Relaxed structures from a DFT study of interstitial Cr in GaAl7N8 (Cm)

They can include metastable forms and reference structures, such as a clean host or a free molecule. Learned potentials proposed many of the starting structures, and made any amorphous part.

A periodic cell (Al56CrGa8N64, charge +1, atomic moments summing to 0.8 μB), relaxed in r2SCAN:
129
Lattice="-10.0192 -6.2314 0.0014 10.0192 -6.2314 -0.0014 -0.0004 -6.2314 10.7936" pbc="T T T"
Al 0.001 -9.366 0
N 3.047 -9.343 0.001
N -6.904 -6.232 0.004
N 3.087 -6.232 0.001
Al 5.012 -6.231 0.003
N 8.063 -6.231 0.001
Al 0.001 -3.097 0
N 3.046 -3.12 0.001
Al -2.506 -10.911 0.909
N 0.622 -10.878 0.929
Al 2.518 -10.912 0.908
Al -7.501 -7.783 0.91
N -4.396 -7.762 0.922
Al -2.527 -7.843 0.874
N 0.59 -7.832 0.948
Al 2.506 -7.793 0.912
N 5.616 -7.756 0.926
Al 7.513 -7.783 0.908
N -4.396 -4.7 0.922
Al 2.506 -4.671 0.911
N 5.617 -4.706 0.925
Al -2.527 -4.621 0.874
N 0.59 -4.631 0.948
N 0.622 -1.584 0.929
Cr -0.821 -6.232 1.777
Al 0.008 -13.986 2.702
Al -5.008 -10.908 2.704
N -1.892 -10.907 2.704
Al 0.008 -10.94 2.702
N 3.136 -10.918 2.698
N -6.884 -7.777 2.699
Al -4.993 -7.786 2.702
N -1.874 -7.818 2.715
N 3.098 -7.792 2.707
Al 5.01 -7.787 2.703
N 8.127 -7.788 2.702
Al -4.993 -4.677 2.702
N 3.099 -4.672 2.707
N -1.873 -4.645 2.715
Al 0.106 -7.967 2.8
Al 0.106 -4.496 2.8
Al -2.491 -12.463 3.604
N 0.61 -12.463 3.602
Al 2.513 -12.463 3.594
N 0.685 -9.45 3.623
Al -2.514 -9.361 3.599
Al 2.575 -9.377 3.616
Al -7.444 -9.318 3.617
N -4.413 -9.35 3.601
N 5.606 -9.345 3.599
Al 7.506 -9.333 3.598
N -4.372 -6.231 3.565
N 0.559 -6.232 3.573
Al 2.497 -6.232 3.592
N 5.629 -6.231 3.563
N 0.685 -3.013 3.624
Al -2.504 -6.231 3.655
Ga -0.001 -15.561 5.432
N -1.891 -12.463 5.4
Al 0.018 -12.463 5.395
N 3.064 -12.463 5.397
Ga 5.013 -12.462 5.404
N -1.951 -9.352 5.398
Ga -0.001 -9.365 5.432
N -6.889 -9.348 5.412
Al -4.989 -9.347 5.409
N 3.13 -9.347 5.41
Al 5.03 -9.347 5.407
N 8.068 -9.342 5.397
N -1.894 -6.231 5.42
Al 0.002 -6.231 5.41
N 3.042 -6.232 5.389
Ga 5.003 -6.231 5.399
Al -2.501 -14.01 6.304
N 0.634 -13.983 6.317
Al 2.527 -14.025 6.304
Al -7.503 -10.9 6.307
N -4.391 -10.876 6.324
Al -2.501 -10.915 6.304
N 0.634 -10.942 6.317
Al 2.527 -10.901 6.304
N 5.64 -10.874 6.32
Al 7.527 -10.903 6.311
N -4.379 -7.819 6.32
Al -2.492 -7.791 6.312
N 0.619 -7.759 6.319
Al 2.516 -7.795 6.306
N 5.628 -7.817 6.322
N 0.619 -4.702 6.319
Al -5.007 -14.022 8.101
N -1.886 -14.015 8.097
Al 0.008 -14.042 8.065
N 3.136 -14.034 8.094
Al -10.013 -10.911 8.104
N -6.907 -10.901 8.101
Al -5.007 -10.904 8.101
N -1.886 -10.911 8.097
Al 0.008 -10.884 8.066
N 3.135 -10.893 8.094
Al 5.031 -10.896 8.095
N 8.126 -10.91 8.1
Al -4.988 -7.798 8.096
N -1.893 -7.785 8.101
Al 0.006 -7.782 8.102
N 3.113 -7.794 8.099
N 0.689 -12.463 8.839
Al -2.483 -15.58 8.989
N 0.597 -15.575 8.994
Al 2.504 -15.578 8.989
Al -7.49 -12.463 8.997
N -4.414 -12.463 8.991
Al -2.52 -12.463 8.982
Al 2.588 -12.463 8.96
N 5.6 -12.463 8.996
Al 7.509 -12.463 8.994
N -4.376 -9.351 8.96
N 0.596 -9.35 8.993
Al -2.483 -9.345 8.989
Al 2.504 -9.348 8.989
N 5.643 -9.343 8.958
N 0.633 -6.231 8.96
Ga 0.134 -12.463 10.574
N -1.899 -15.599 10.788
Ga 5 -15.573 10.787
Al -4.999 -12.463 10.791
N -1.968 -12.463 10.774
Ga 5 -9.352 10.788
N -1.9 -9.327 10.789
Ga -0.003 -6.231 10.79

A periodic cell (Al28CrGa4N32, charge +3, atomic moments summing to 2.6 μB), relaxed in r2SCAN:
65
Lattice="-5.0094 -6.2314 -5.3961 5.0094 -6.2314 5.3961 -5.0098 -6.2314 5.3975" pbc="T T T"
Al -5.02 -7.801 -2.766
N -4.332 -9.384 -2.017
Al -2.444 -9.384 -1.861
Al -7.537 -9.385 -1.803
N -4.44 -6.269 -1.805
Al -2.542 -6.284 -1.805
Ga -4.848 -9.382 -0.291
Ga -0.068 -12.472 0.029
N -1.967 -9.385 -0.017
Al -0.048 -9.385 0.013
N -2.017 -6.27 -0.004
Ga -0.069 -6.298 0.032
N -1.942 -3.154 0.031
Al -0.051 -3.152 0.003
N -6.923 -9.384 0.077
Al -7.625 -11.032 0.868
Al -2.528 -10.932 0.903
Al -2.528 -7.839 0.902
Al -2.537 -4.707 0.929
N 0.583 -4.694 0.862
N 0.583 -1.611 0.863
N -4.49 -10.903 0.955
N 0.55 -10.9 0.953
N -4.49 -7.865 0.956
N 0.55 -7.87 0.953
Cr -5.842 -9.388 1.787
Al -0.01 -4.736 2.632
Al -5.021 -14.093 2.704
N -1.895 -14.079 2.714
N -6.912 -14.032 2.68
N -1.975 -10.95 2.704
N -6.87 -10.89 2.681
Al -0.062 -10.938 2.724
N -1.974 -7.819 2.701
Al -0.062 -7.833 2.724
N -1.894 -4.691 2.714
Al -4.864 -11.147 2.831
Al -4.872 -7.619 2.83
N -4.508 -9.384 3.518
N -4.428 -15.615 3.63
N -4.35 -12.628 3.639
Al -2.462 -12.54 3.614
Al -2.533 -9.383 3.587
N 0.555 -9.385 3.58
N 0.57 -6.269 3.59
Al 2.467 -6.254 3.593
Al -2.463 -6.231 3.613
N -4.35 -6.14 3.638
Al 2.402 -9.385 3.706
N -1.916 -12.493 5.404
Al -0.028 -12.488 5.402
N -2.009 -9.385 5.382
Ga -0.057 -9.384 5.424
N -1.916 -6.276 5.402
Al -0.028 -6.28 5.4
N 2.993 -6.268 5.393
Al -2.615 -13.968 6.266
N 0.587 -10.979 6.33
Al -2.532 -10.941 6.285
Al -2.532 -7.829 6.284
N 0.587 -7.789 6.33
Al 2.473 -7.831 6.325
N -1.86 -14.111 8.077
N -1.903 -10.968 8.078
Al -0.011 -10.905 8.101

A periodic cell (Al28CrGa4N32, charge +3, atomic moments summing to 2.6 μB), relaxed in r2SCAN:
65
Lattice="-5.0094 -6.2314 -5.3961 5.0094 -6.2314 5.3961 -5.0098 -6.2314 5.3975" pbc="T T T"
Ga -4.943 -6.219 -5.307
Al -5.017 -7.798 -2.702
N -4.329 -9.433 -1.851
Al -2.353 -9.149 -1.903
N -4.408 -6.25 -1.813
Al -2.511 -6.183 -1.829
Al -2.486 -3.116 -1.827
Cr -3.339 -11.064 -1.012
N -1.985 -12.396 -0.036
N -1.951 -9.406 -0.049
N -7 -9.343 -0.044
Ga -5.091 -9.287 -0.009
N -1.957 -6.229 -0.037
N -1.911 -3.094 -0.033
N -4.341 -10.958 0.81
Al -2.539 -4.659 0.836
Al -7.543 -10.882 0.894
N 0.582 -10.845 0.937
N -4.366 -7.764 0.857
Al -2.492 -7.779 0.872
N 0.579 -7.807 0.916
N 0.576 -4.642 0.887
N 0.583 -1.611 0.916
Al -2.371 -10.878 1.107
N -6.87 -13.905 2.627
Al -4.909 -7.923 2.604
Al -0.163 -4.676 2.576
Al -4.975 -13.967 2.67
N -1.9 -14.02 2.676
N -6.893 -10.894 2.658
Al -4.998 -10.926 2.673
Al 0.045 -10.886 2.746
N -1.936 -7.783 2.691
Al 0 -7.758 2.701
N -2.027 -4.655 2.658
N -1.839 -10.898 2.811
N -4.355 -12.447 3.531
N -4.597 -6.251 3.529
Al -2.557 -15.55 3.563
N -4.462 -15.536 3.589
Al -2.473 -12.476 3.631
N -4.376 -9.395 3.568
Al -2.49 -9.339 3.637
N 0.634 -9.308 3.552
Al -2.564 -6.226 3.555
N 0.454 -6.144 3.617
Al -5.006 -15.565 5.394
Ga -5.022 -12.46 5.353
N -1.91 -12.468 5.428
Al -0.008 -12.458 5.381
Al -5.023 -9.357 5.355
N -1.971 -9.344 5.433
Ga -0.023 -9.339 5.372
Al -0.154 -6.31 5.412
N -2.025 -6.22 5.365
Al -2.537 -14.02 6.282
Al -2.55 -10.918 6.296
N 0.586 -10.926 6.281
Al -2.543 -7.782 6.275
N 0.594 -7.755 6.293
Al 2.476 -7.791 6.268
N -1.802 -14.127 8.006
Al 0.053 -10.818 8.041
N -1.933 -10.886 8.149
Al -1.678 -12.594 8.904

A periodic cell (Al28CrGa4N32, charge +4, net moment 2 μB), relaxed in HSE06:
65
Lattice="-5.0094 -6.2314 -5.3961 5.0094 -6.2314 5.3961 -5.0098 -6.2314 5.3975" pbc="T T T"
Al -5.177 -7.672 -2.658
N -4.502 -9.373 -1.94
N -4.425 -6.255 -1.784
Al -2.537 -6.254 -1.789
Al -2.51 -3.141 -1.808
Al -1.646 -9.373 -1.618
Al -0.077 -3.141 -0.067
Ga -0.024 -12.457 0.011
N -6.879 -12.396 -0.046
Al -4.979 -12.445 -0.004
N -7.003 -9.373 -0.013
Ga -5.05 -9.373 0.048
Al -4.979 -6.301 -0.004
N -1.952 -6.262 0.015
Ga -0.025 -6.289 0.01
N -1.937 -3.141 0.003
N -1.804 -9.373 0.158
Al 0.105 -9.373 0.202
Al -7.499 -10.921 0.935
N -4.39 -10.935 0.918
N -4.39 -7.81 0.919
Al -2.548 -4.695 0.874
N 0.64 -10.954 0.984
Al -2.499 -10.927 0.957
Al -2.499 -7.818 0.957
N 0.64 -7.792 0.983
N 0.677 -4.581 1.013
N 0.677 -1.702 1.012
Cr 1.576 -3.141 2.052
N -6.972 -14.117 2.672
N -2.011 -14.059 2.69
Al -4.961 -13.974 2.662
N -6.914 -10.949 2.715
Al -5.025 -10.915 2.704
Al -5.025 -7.83 2.704
Al -0.168 -4.843 2.738
N -2.011 -4.686 2.69
N -1.914 -10.933 2.753
Al -0.015 -10.923 2.752
N -1.914 -7.812 2.753
Al -0.015 -7.823 2.752
N -4.62 -15.604 3.646
Al -2.586 -15.604 3.609
N -4.423 -12.468 3.591
Al -2.535 -12.484 3.591
N -4.434 -9.373 3.605
Al -2.543 -9.373 3.606
N 0.601 -9.373 3.586
N -4.423 -6.277 3.591
Al -2.535 -6.261 3.591
N 0.585 -6.259 3.612
Al 2.472 -6.26 3.607
N -1.87 -12.581 5.35
Ga -0.013 -9.373 5.4
N 3.058 -6.252 5.412
N -2.018 -9.373 5.484
Al -2.363 -11.086 6.187
Al -2.363 -7.659 6.187
Al -2.49 -14.056 6.331
N 0.567 -10.976 6.299
N 0.567 -7.769 6.298
Al 2.462 -7.819 6.27
N -1.904 -14.027 8.111
Al 0.049 -11.002 8.058
N -1.963 -10.861 8.068

A periodic cell (Al28CrGa4N32, charge +3, net moment 3 μB), relaxed in HSE06:
65
Lattice="-5.0094 -6.2314 -5.3961 5.0094 -6.2314 5.3961 -5.0098 -6.2314 5.3975" pbc="T T T"
Al -4.848 -7.574 -2.568
N -4.487 -9.348 -1.923
Al -2.516 -9.348 -1.806
Al -2.482 -6.186 -1.786
Al -2.492 -3.117 -1.803
N -4.381 -6.1 -1.72
Al -5.064 -12.495 0.035
N -1.966 -12.458 0.003
Ga -0.038 -12.451 -0.002
N -7.004 -9.348 0.024
Ga -5.072 -9.348 -0.001
N -1.953 -9.348 -0.013
Al -0.046 -9.348 0.025
N -1.967 -6.238 0.003
Ga -0.038 -6.245 -0.002
N -1.858 -3.117 0.073
Al -7.543 -10.911 0.925
N -4.425 -10.946 0.86
Al -2.53 -10.897 0.887
N 0.587 -10.886 0.928
N -4.425 -7.75 0.861
Al -2.531 -7.8 0.887
N 0.587 -7.811 0.927
Al -2.615 -4.751 0.869
N 0.519 -4.577 0.958
N 0.519 -1.656 0.958
Cr -0.825 -3.117 1.797
Al -5.012 -10.93 2.634
Al -5.011 -7.767 2.634
N -1.853 -14.084 2.675
N -6.989 -14.005 2.707
Al -5.073 -14.022 2.727
N -6.9 -10.893 2.71
N -1.902 -10.926 2.678
Al -0.01 -10.862 2.701
N -1.902 -7.771 2.678
Al -0.01 -7.835 2.701
N -1.853 -4.612 2.675
Al 0.164 -4.89 2.828
N -4.366 -9.348 3.431
Al -2.473 -9.348 3.524
N -4.486 -15.58 3.615
N -4.404 -12.466 3.558
Al -2.512 -12.453 3.595
N 0.622 -9.348 3.594
Al 2.528 -6.279 3.61
N -4.404 -6.231 3.558
Al -2.511 -6.243 3.595
Al -2.629 -15.58 3.694
N 0.628 -6.365 3.677
Al -4.823 -9.348 5.141
N -1.958 -12.46 5.396
Al -0.054 -12.434 5.431
N -2.036 -9.348 5.37
Ga -0.063 -9.348 5.399
N -1.958 -6.236 5.396
Al -2.533 -14.017 6.321
Al -2.527 -10.903 6.3
Al -2.527 -7.794 6.3
Al 2.394 -7.714 6.266
N 0.545 -10.919 6.351
N 0.545 -7.778 6.351
N -1.89 -14.035 8.106
N -1.981 -10.923 8.103
Al -0.064 -10.906 8.123

A periodic cell (Al28CrGa4N32, charge +2, net moment 2 μB), relaxed in HSE06:
65
Lattice="-5.0094 -6.2314 -5.3961 5.0094 -6.2314 5.3961 -5.0098 -6.2314 5.3975" pbc="T T T"
Al -4.89 -7.611 -2.567
N -4.454 -9.348 -1.877
Al -2.515 -9.348 -1.799
Al -2.488 -6.195 -1.789
Al -2.504 -3.117 -1.807
N -4.387 -6.12 -1.734
N -1.967 -12.459 0.003
N -7 -9.348 0.027
Ga -5.061 -9.348 0.002
N -1.946 -9.348 -0.003
Al -0.042 -9.348 0.023
N -1.967 -6.237 0.003
Ga -0.034 -6.236 -0.001
N -1.887 -3.117 0.01
N -4.423 -10.95 0.871
Al -7.54 -10.914 0.92
Al -2.529 -10.902 0.892
N 0.588 -10.886 0.923
Al -2.529 -7.795 0.893
N 0.588 -7.811 0.923
N -4.423 -7.747 0.871
Al -2.578 -4.722 0.875
N 0.53 -4.589 0.941
N 0.53 -1.645 0.941
Cr -0.81 -3.117 1.808
Al -5.017 -10.93 2.64
Al -5.017 -7.767 2.64
N -1.886 -14.056 2.704
N -6.972 -14.009 2.706
Al -5.059 -14.022 2.719
N -6.906 -10.898 2.702
N -1.906 -10.922 2.684
Al -0.013 -10.871 2.698
N -1.906 -7.775 2.684
Al -0.013 -7.825 2.698
N -1.886 -4.64 2.703
Al 0.12 -4.854 2.828
N -4.373 -9.348 3.44
Al -2.479 -9.348 3.538
N -4.482 -15.58 3.615
N -4.408 -12.463 3.558
Al -2.514 -12.46 3.594
N 0.609 -9.348 3.578
Al 2.522 -6.27 3.607
N -4.408 -6.234 3.558
Al -2.514 -6.236 3.594
Al -2.619 -15.579 3.686
N 0.622 -6.344 3.662
Al -4.888 -9.349 5.144
N -1.951 -12.455 5.4
Al -0.044 -12.43 5.427
N -2.019 -9.348 5.375
Ga -0.05 -9.348 5.397
Al -0.043 -6.266 5.427
N -1.951 -6.242 5.399
Ga 4.975 -6.23 5.395
Al -2.531 -14.014 6.316
Al -2.536 -10.9 6.302
N 0.565 -10.918 6.343
Al -2.536 -7.797 6.302
N 0.565 -7.779 6.343
Al 2.433 -7.743 6.271
N -1.897 -14.03 8.098
N -1.963 -10.919 8.102
Al -0.05 -10.906 8.115

A periodic cell (Al28CrGa4N32, charge +1, net moment 1 μB), relaxed in HSE06:
65
Lattice="-5.0094 -6.2314 -5.3961 5.0094 -6.2314 5.3961 -5.0098 -6.2314 5.3975" pbc="T T T"
Al -4.932 -7.621 -2.595
N -4.45 -9.348 -1.862
Al -2.524 -9.348 -1.801
Al -2.493 -6.203 -1.794
N -4.392 -6.134 -1.743
Al -5.044 -12.494 0.029
N -1.968 -12.455 0
Ga -0.031 -12.46 0
N -6.992 -9.348 0.018
Ga -5.051 -9.348 -0.003
N -1.94 -9.348 -0.003
Al -0.031 -9.348 0.01
N -1.968 -6.241 0
Ga -0.031 -6.236 0
N -1.918 -3.117 -0.029
Al -7.537 -10.913 0.908
N -4.421 -10.948 0.886
Al -2.526 -10.902 0.897
N 0.589 -10.878 0.92
Al -2.526 -7.795 0.897
N 0.589 -7.819 0.92
N -4.421 -7.749 0.886
Al -2.554 -4.714 0.886
N 0.55 -4.625 0.932
N 0.55 -1.609 0.932
Cr -0.847 -3.117 1.799
N -6.956 -14.013 2.707
Al -5.042 -14.024 2.717
N -1.913 -14 2.724
N -6.914 -10.902 2.693
Al -5.022 -10.923 2.655
N -1.91 -10.909 2.689
Al -0.016 -10.875 2.696
Al -5.022 -7.774 2.655
N -1.91 -7.787 2.689
Al -0.016 -7.821 2.696
N -1.913 -4.696 2.724
Al 0.078 -4.844 2.802
N -4.387 -9.348 3.477
N -4.456 -15.58 3.609
Al -2.568 -15.58 3.648
N -4.417 -12.458 3.559
Al -2.521 -12.453 3.598
Al -2.491 -9.348 3.557
N 0.602 -9.348 3.569
Al 2.499 -9.348 3.583
Al 2.517 -6.262 3.603
N -4.417 -6.239 3.559
Al -2.521 -6.244 3.598
N 0.618 -6.331 3.653
Al -4.922 -9.348 5.199
N -1.942 -12.452 5.403
Al -0.035 -12.434 5.425
N -2.003 -9.348 5.385
Ga -0.035 -9.348 5.398
N -1.942 -6.245 5.403
Al -2.528 -14.015 6.304
Al -2.537 -10.903 6.306
N 0.577 -10.922 6.339
Al -2.538 -7.794 6.306
N 0.577 -7.775 6.339
Al 2.456 -7.752 6.282
N -1.905 -14.026 8.089
N -1.947 -10.915 8.103
Al -0.033 -10.904 8.113

A periodic cell (Al28CrGa4N32, net moment 4 μB), relaxed in HSE06:
65
Lattice="-5.0094 -6.2314 -5.3961 5.0094 -6.2314 5.3961 -5.0098 -6.2314 5.3975" pbc="T T T"
Al -4.958 -7.788 -2.661
Al -2.316 -3.165 -1.965
N -4.361 -9.356 -1.835
Al -2.467 -9.349 -1.801
N -4.396 -6.213 -1.801
Al -2.497 -6.232 -1.817
N -1.884 -12.418 -0.009
N -6.964 -9.353 0.003
Ga -5.016 -9.322 -0.014
N -1.875 -9.328 -0.009
Al -5.009 -6.277 0
N -1.985 -6.206 -0.013
Ga -0.05 -6.2 -0.022
N -1.927 -3.064 -0.024
Al -5.031 -12.356 0.072
N 0.609 -7.775 0.826
Al -7.516 -10.914 0.889
Al -2.472 -10.876 0.893
N 0.629 -10.894 0.858
N -4.36 -10.848 0.907
N -4.377 -7.773 0.894
Al -2.503 -7.784 0.875
Al -2.533 -4.637 0.893
N 0.591 -1.58 0.942
N 0.521 -4.657 0.954
N -4.208 -13.672 1.116
N -6.821 -10.982 2.644
Al 0.039 -10.903 2.64
Al -0.03 -7.798 2.559
N -6.89 -14.023 2.696
Al -4.972 -13.972 2.734
Al -4.944 -10.918 2.68
N -1.878 -10.891 2.702
Al -4.961 -7.772 2.67
N -1.912 -7.803 2.678
N -1.911 -4.662 2.703
Al -0.018 -4.673 2.727
N -1.824 -14.017 2.799
N 0.828 -9.35 3.161
N -4.409 -15.578 3.577
Al -2.51 -15.579 3.603
N -4.36 -12.422 3.608
Al -2.475 -12.443 3.622
Al -2.54 -9.352 3.582
N -4.444 -9.339 3.584
N -4.347 -6.255 3.568
Al -2.467 -6.237 3.586
N 0.61 -6.245 3.6
Al 2.546 -6.227 3.591
Cr 1.049 -8.198 4.723
Al -4.985 -15.576 5.376
N -1.905 -12.458 5.415
N -2.221 -9.434 5.443
Al -4.996 -9.341 5.404
Ga -4.971 -6.236 5.375
N -1.905 -6.242 5.396
Ga -0.351 -9.645 5.563
Al -2.509 -14.019 6.287
Al -2.526 -7.788 6.313
N 0.589 -11.069 6.399
Al -2.627 -10.987 6.357
Al 2.665 -7.679 6.433
N -1.826 -13.98 8.048
N -1.897 -10.909 8.103
Al 0.007 -10.941 8.148

A periodic cell (Al28CrGa4N32, charge +6), relaxed in HSE06:
65
Lattice="-5.0094 -6.2314 -5.3961 5.0094 -6.2314 5.3961 -5.0098 -6.2314 5.3975" pbc="T T T"
Al -5.018 -7.768 -2.755
Al -2.513 -3.132 -1.862
N -4.379 -9.255 -1.825
N -4.432 -6.212 -1.849
Al -2.553 -6.152 -1.846
Al -2.507 -9.195 -1.749
Ga -9.99 -12.431 0.014
N -6.851 -12.417 0.045
Al -4.962 -12.42 0.027
Ga -5.011 -9.352 -0.029
N -1.856 -9.359 -0.021
N -6.938 -9.34 -0.047
N -2.068 -6.041 0.12
N -1.961 -3.195 0.051
Al -7.489 -10.873 0.903
N -4.361 -10.879 0.905
Al -2.476 -10.91 0.876
N 0.649 -10.859 0.889
Al -2.387 -7.908 0.905
N 0.604 -7.825 0.95
N -4.298 -7.564 0.928
Cr -1.543 -4.567 0.869
N 0.282 -4.612 0.917
N 0.678 -1.513 0.905
Al -3.614 -5.829 1.59
N -2.123 -4.671 2.475
Al -5.013 -13.976 2.696
N -1.898 -14.021 2.674
N -6.899 -10.877 2.698
Al -5.008 -10.863 2.668
N -1.864 -10.891 2.654
Al 0.016 -10.884 2.656
Al -5.025 -7.811 2.714
Al 0.02 -7.767 2.72
N -1.884 -7.733 2.682
N -6.89 -13.941 2.753
Al 0.689 -4.65 2.759
N -4.323 -6.136 3.406
N -4.391 -12.415 3.506
Al -2.506 -12.436 3.484
Al -2.453 -9.35 3.493
N -4.356 -9.32 3.528
N -4.458 -15.53 3.606
Al -2.565 -15.502 3.577
N 0.611 -9.338 3.576
Al 2.496 -6.336 3.645
N 0.604 -6.247 3.624
Al -2.376 -6.277 3.728
Al -0.209 -12.559 5.181
Ga -4.64 -12.528 5.332
N -2.069 -12.522 5.329
Al -4.314 -9.28 5.346
Al -4.973 -15.575 5.414
N -2.145 -9.315 5.384
Ga 0.006 -9.288 5.37
N 3.107 -6.259 5.381
Al -2.51 -14.075 6.309
Al -1.945 -10.934 6.273
N 0.608 -7.759 6.312
Al 2.493 -7.75 6.334
N 0.039 -10.983 6.358
Al -2.442 -7.691 6.369
N -1.881 -14.034 8.089
N -2.181 -10.883 8.144
Al -0.262 -10.77 8.282

A periodic cell (Al28CrGa4N32, charge +5, net moment 1 μB), relaxed in HSE06:
65
Lattice="-5.0094 -6.2314 -5.3961 5.0094 -6.2314 5.3961 -5.0098 -6.2314 5.3975" pbc="T T T"
Al -5.211 -7.588 -2.72
N -4.455 -9.373 -1.911
N -4.43 -6.253 -1.781
Al -2.545 -6.255 -1.797
Al -2.498 -3.142 -1.814
Al -1.603 -9.372 -1.611
Al -0.064 -3.141 -0.059
N -6.889 -12.412 -0.039
Al -4.991 -12.447 -0.002
Ga -0.036 -12.413 -0.02
N -7.009 -9.373 -0.007
Al -4.991 -6.298 -0.001
N -1.949 -6.261 0.007
Ga -0.036 -6.333 -0.02
N -1.926 -3.141 0.002
Ga -5.088 -9.372 0.161
N -1.797 -9.373 0.16
Al 0.111 -9.373 0.219
Al -7.503 -10.938 0.94
N -4.389 -10.944 0.925
N -4.389 -7.801 0.925
Al -2.553 -4.692 0.862
N 0.64 -10.96 0.987
Al -2.497 -10.928 0.953
Al -2.497 -7.818 0.953
N 0.641 -7.785 0.987
N 0.708 -4.539 1.047
N 0.708 -1.744 1.047
Cr 1.511 -3.141 2.186
Al -4.943 -13.981 2.647
N -7.001 -14.153 2.663
N -2.015 -14.059 2.689
N -6.909 -10.957 2.715
Al -5.025 -10.919 2.715
N -1.912 -10.939 2.742
Al -5.025 -7.826 2.715
N -1.912 -7.807 2.742
Al -0.202 -4.926 2.676
N -2.015 -4.686 2.69
Al -0.016 -10.911 2.753
Al -0.016 -7.835 2.753
N -4.617 -15.604 3.646
Al -2.585 -15.604 3.613
N -4.425 -12.476 3.586
Al -2.54 -12.474 3.598
N -4.431 -9.373 3.608
Al -2.535 -9.373 3.592
N 0.62 -9.373 3.575
N -4.425 -6.269 3.587
Al -2.539 -6.272 3.598
N 0.579 -6.261 3.615
Al 2.464 -6.259 3.599
N -1.88 -12.565 5.357
N -1.978 -9.373 5.43
Ga -0.005 -9.373 5.377
N 3.061 -6.253 5.403
Al -2.35 -11.04 6.171
Al -2.35 -7.706 6.171
Al -2.493 -14.039 6.337
N 0.567 -10.972 6.29
N 0.567 -7.773 6.289
Al 2.457 -7.822 6.258
Al 0.066 -10.996 8.044
N -1.899 -14.02 8.111
N -1.992 -10.824 8.059

A periodic cell (Al28CrGa4N32, charge +2, net moment 4 μB), relaxed in HSE06:
65
Lattice="-5.0094 -6.2314 -5.3961 5.0094 -6.2314 5.3961 -5.0098 -6.2314 5.3975" pbc="T T T"
Al -4.955 -7.782 -2.645
Al -2.307 -3.289 -1.868
N -4.372 -9.353 -1.824
Al -2.483 -9.313 -1.804
Al -2.507 -6.264 -1.801
N -4.404 -6.207 -1.784
Al -7.516 -9.365 -1.746
Al -5.102 -12.38 0.032
N -6.971 -9.364 0.043
N -1.909 -9.37 -0.007
Ga -5.023 -9.343 0.003
Al -5.007 -6.243 0.012
N -1.953 -6.248 -0.008
N -1.88 -3.137 0.011
Al -7.549 -10.93 0.89
N -4.395 -10.927 0.915
Al -2.514 -10.916 0.897
N 0.578 -10.886 0.924
N -4.416 -7.766 0.923
Al -2.528 -7.808 0.879
N 0.601 -7.825 0.892
Al -2.492 -4.699 0.906
N 0.606 -4.654 0.917
N 0.578 -1.588 0.938
N -6.863 -11.009 2.646
Al -0.091 -7.768 2.595
N -6.903 -14.015 2.683
Al -5.003 -14.023 2.711
Al -4.963 -10.944 2.688
N -1.901 -10.908 2.699
Al -0.002 -10.899 2.71
Al -5.006 -7.79 2.698
N -1.946 -7.794 2.681
N -1.915 -4.666 2.709
Al -0.018 -4.639 2.684
N -1.837 -14.03 2.834
Al 2.637 -6.043 3.455
N -4.398 -15.568 3.6
N -4.361 -12.479 3.556
Al -2.475 -12.451 3.643
N -4.455 -9.36 3.588
Al -2.545 -9.351 3.564
N 0.658 -9.306 3.579
N -4.429 -6.225 3.56
Al -2.523 -6.232 3.578
N 0.595 -6.197 3.557
Cr 1.577 -7.761 4.504
Al -5.017 -15.587 5.386
Ga -5.018 -12.465 5.377
N -1.903 -12.458 5.438
Al -4.979 -9.359 5.404
N -2 -9.337 5.366
N 2.978 -6.306 5.358
N -1.948 -6.242 5.379
Ga 4.996 -6.246 5.394
Ga -0.1 -9.438 5.451
Al -2.521 -14.025 6.305
N 0.63 -10.952 6.314
Al -2.527 -10.894 6.271
Al -2.53 -7.786 6.302
N 0.638 -7.775 6.313
Al 2.673 -7.851 6.513
N -1.836 -10.794 8.024
N -1.934 -14.018 8.141
Al 0.057 -10.874 8.087

A periodic cell (Al28CrGa4N32), relaxed in HSE06:
65
Lattice="-5.0094 -6.2314 -5.3961 5.0094 -6.2314 5.3961 -5.0098 -6.2314 5.3975" pbc="T T T"
Al -4.96 -7.626 -2.594
N -4.454 -9.348 -1.859
Al -2.534 -9.348 -1.794
Al -2.489 -6.193 -1.786
N -4.379 -6.133 -1.746
N -1.878 -3.117 -0.128
N -1.979 -12.477 0.014
N -7.004 -9.348 -0.013
Ga -5.063 -9.348 -0.012
N -1.938 -9.348 0.001
Al -0.024 -9.348 0.001
N -1.979 -6.22 0.014
Ga -0.046 -6.222 0.007
Al -7.538 -10.915 0.882
N -4.422 -10.947 0.887
Al -2.525 -10.912 0.899
N 0.586 -10.88 0.913
Al -2.525 -7.784 0.899
N 0.586 -7.816 0.913
N -4.422 -7.75 0.887
Al -2.532 -4.644 0.927
N 0.545 -4.622 0.937
N 0.545 -1.612 0.937
Cr -0.932 -3.117 1.801
N -6.951 -14.014 2.718
Al -5.036 -14.022 2.719
N -6.916 -10.906 2.664
Al -5.026 -10.916 2.656
N -1.908 -10.895 2.691
Al -0.016 -10.881 2.692
Al -5.025 -7.781 2.656
N -1.908 -7.801 2.691
Al -0.016 -7.816 2.692
N -1.875 -13.92 2.774
N -1.875 -4.776 2.774
Al 0.049 -4.839 2.803
N -4.377 -9.348 3.482
N -4.449 -15.58 3.603
Al -2.547 -15.58 3.566
N -4.424 -12.448 3.564
Al -2.522 -12.431 3.61
Al -2.491 -9.348 3.565
N 0.598 -9.348 3.557
Al 2.499 -9.348 3.552
Al -2.522 -6.266 3.611
N 0.631 -6.332 3.65
Al 2.52 -6.272 3.61
N -4.425 -6.248 3.564
Al -4.957 -9.348 5.206
N -1.937 -12.432 5.415
Al -0.023 -12.428 5.422
N -1.996 -9.348 5.395
Ga -0.025 -9.348 5.399
N -1.937 -6.264 5.415
Al -0.023 -6.268 5.422
Ga 4.964 -6.243 5.403
Al -2.529 -14.013 6.278
Al -2.547 -10.897 6.319
N 0.586 -10.918 6.342
Al -2.548 -7.8 6.319
N 0.586 -7.779 6.343
Al 2.477 -7.821 6.323
N -1.907 -14.023 8.06
N -1.942 -10.914 8.115
Al -0.027 -10.906 8.114
